Relaxed structures: P63/mmc AuSn(10-10) on P63/mmc CrSb(10-10)

1 cell of AuSn(10-10) on 1 of CrSb(10-10), with [1-210] along [1-210]; the film is strained by −1.5% and −4.0% in the plane and +3.8% along its normal. The learned potential PET-MAD placed the film on the substrate, for up to three pairs of terminations. DFT then relaxed up to 6 Å on each side of the interface, with the rest of the substrate held and the rest of the film rigid, and the same atoms of each slab alone.

The interface (8 Au, 8 Cr, 8 Sb and 8 Sn atoms), relaxed in r2SCAN+rVV10:
32
Lattice="4.1609 0 0 0 5.5009 0 0 0 43.2" pbc="T T F"
Sb 0 1.375 7.289
Cr 2.08 0 8.49
Cr 2.08 2.751 8.49
Sb 0 4.126 9.691
Sb 2.08 1.375 10.893
Cr 0 0 12.094
Cr 0 2.751 12.094
Sb 2.08 4.126 13.295
Sb 0 1.375 14.496
Cr 2.081 0.005 15.692
Cr 2.081 2.746 15.692
Sb 0.001 4.127 16.881
Sb 2.085 1.376 18.105
Cr 0.005 2.76 19.273
Cr 0.005 5.494 19.274
Sb 2.086 4.127 20.506
Sn 0.015 1.379 21.7
Au 2.097 0.007 23.066
Au 2.094 2.759 23.062
Sn 0.015 4.134 24.432
Sn 2.115 1.391 25.568
Au 0.036 0.014 26.903
Au 0.034 2.765 26.916
Sn 2.114 4.144 28.297
Sn 0.034 1.393 29.436
Au 2.114 0.017 30.814
Au 2.114 2.768 30.814
Sn 0.035 4.144 32.134
Sn 2.124 1.392 33.349
Au 0.043 0.026 34.633
Au 0.043 2.757 34.626
Sn 2.125 4.14 35.925

The slab of P63/mmc CrSb(10-10) alone (8 Cr and 8 Sb atoms), relaxed in r2SCAN+rVV10:
16
Lattice="4.1609 0 0 0 5.5009 0 0 0 26.88" pbc="T T F"
Sb 0 1.375 6.834
Cr 2.08 0 8.035
Cr 2.08 2.751 8.035
Sb 0 4.126 9.236
Sb 2.08 1.375 10.437
Cr 0 0 11.638
Cr 0 2.751 11.638
Sb 2.08 4.126 12.839
Sb 0 1.375 14.041
Cr 2.08 0.005 15.229
Cr 2.08 2.745 15.229
Sb 0 4.126 16.401
Sb 2.08 1.375 17.676
Cr 0 2.771 18.801
Cr 0 5.481 18.801
Sb 2.08 4.126 19.951

The strained slab of P63/mmc AuSn(10-10) alone (8 Au and 8 Sn atoms), relaxed in r2SCAN+rVV10:
16
Lattice="4.1609 0 0 0 5.5009 0 0 0 28" pbc="T T F"
Sn 0.057 1.4 7.03
Au 2.137 0.013 8.28
Au 2.138 2.785 8.279
Sn 0.057 4.149 9.53
Sn 2.137 1.4 10.768
Au 0.056 0.015 12.065
Au 0.056 2.785 12.066
Sn 2.137 4.151 13.424
Sn 0.056 1.4 14.562
Au 2.137 0.025 15.94
Au 2.136 2.776 15.94
Sn 0.057 4.152 17.261
Sn 2.146 1.4 18.475
Au 0.066 0.034 19.759
Au 0.065 2.764 19.753
Sn 2.147 4.147 21.051
